Relaxed structures from a DFT study of gaseous Mo(C2H4)(CO)4; name: tetracarbonyl(ethylene)molybdenum

They can include metastable forms and fragments. An ion may have rearranged or come apart. Learned potentials proposed many of the starting structures.

The neutral form of Mo(C2H4)(CO)4 (6 C, 4 H, 1 Mo and 4 O atoms, singlet), relaxed in ωB97X-D3(BJ):
15
pbc="F F F"
Mo 0.064 -0.202 -0.5
C 0.669 1.52 0.951
C 1.156 0.333 1.489
H 1.344 2.193 0.409
H -0.243 1.98 1.34
H 0.638 -0.163 2.313
H 2.214 0.072 1.369
C 0.627 -2.045 0.193
O 0.855 -3.097 0.577
C -1.709 -0.643 0.112
O -2.762 -0.887 0.518
C -0.272 -1.133 -2.248
O -0.462 -1.664 -3.246
C -0.783 1.433 -1.393
O -1.336 2.304 -1.885

The cation of Mo(C2H4)(CO)4 (6 C, 4 H, 1 Mo and 4 O atoms, charge +1, doublet), relaxed in ωB97X-D3(BJ):
15
pbc="F F F"
Mo 0.073 -0.214 -0.548
C 0.615 1.497 0.971
C 1.099 0.315 1.502
H 1.29 2.189 0.452
H -0.324 1.931 1.33
H 0.552 -0.211 2.291
H 2.161 0.059 1.408
C 0.779 -2.027 0.181
O 1.13 -3.023 0.587
C -1.75 -0.642 0.173
O -2.775 -0.87 0.602
C -0.389 -1.221 -2.366
O -0.649 -1.76 -3.32
C -0.683 1.52 -1.404
O -1.129 2.454 -1.86

The anion of Mo(C2H4)(CO)4 (6 C, 4 H, 1 Mo and 4 O atoms, charge -1, doublet), relaxed in ωB97X-D3(BJ):
15
pbc="F F F"
Mo -0.387 -0.154 -0.466
C -0.193 1.414 1.193
C 0.94 0.566 1.311
H -0.067 2.421 0.779
H -1.005 1.326 1.924
H 0.983 -0.182 2.109
H 1.92 0.911 0.965
C 1.057 -1.452 -0.524
O 1.932 -2.219 -0.544
C -1.499 -1.274 0.804
O -2.126 -1.93 1.525
C -1.352 -0.955 -2.017
O -1.885 -1.456 -2.924
C 0.565 1.131 -1.71
O 1.119 1.853 -2.427
